Relaxed crystal structures

Zn3CoS4 (P-43m), relaxed in r2SCAN:
{"group": "P-43m", "cell": {"a": 5.369}, "sites": [["Co", "1a", 0, 0, 0], ["Zn", "3c", 0, 0.5, 0.5], ["S", "4e", 0.2473, 0.2473, 0.2473]]}

ZnCoS2 (P-4m2), relaxed in r2SCAN:
{"group": "P-4m2", "cell": {"a": 3.763, "c": 5.319}, "sites": [["Zn", "1a", 0, 0, 0], ["Co", "1c", 0.5, 0.5, 0.5], ["S", "2g", 0, 0.5, 0.2577]]}

ZnFeS2 (P-4m2), relaxed in r2SCAN:
{"group": "P-4m2", "cell": {"a": 3.758, "c": 5.493}, "sites": [["Zn", "1a", 0, 0, 0], ["Fe", "1c", 0.5, 0.5, 0.5], ["S", "2g", 0, 0.5, 0.2506]]}

ZnCoS2 (P-4m2), relaxed in PBEsol:
{"group": "P-4m2", "cell": {"a": 3.663, "c": 5.221}, "sites": [["Zn", "1a", 0, 0, 0], ["Co", "1c", 0.5, 0.5, 0.5], ["S", "2g", 0, 0.5, 0.2683]]}

ZnCoS2 (P-4m2), relaxed in r2SCAN:
{"group": "P-4m2", "cell": {"a": 3.758, "c": 10.652}, "sites": [["Zn", "2g", 0, 0.5, 0.1287], ["Co", "2g", 0, 0.5, 0.6204], ["S", "1a", 0, 0, 0], ["S", "2f", 0.5, 0.5, 0.2578], ["S", "1d", 0, 0, 0.5]]}

ZnCoS2 (Pmc21), relaxed in r2SCAN:
{"group": "Pmc2_1", "cell": {"a": 3.759, "b": 6.509, "c": 6.187}, "sites": [["Zn", "2a", 0, 0.3323, 0], ["Co", "2b", 0.5, 0.8341, -0.0028], ["S", "2a", 0, 0.3283, 0.3779], ["S", "2b", 0.5, 0.8375, 0.3676]]}
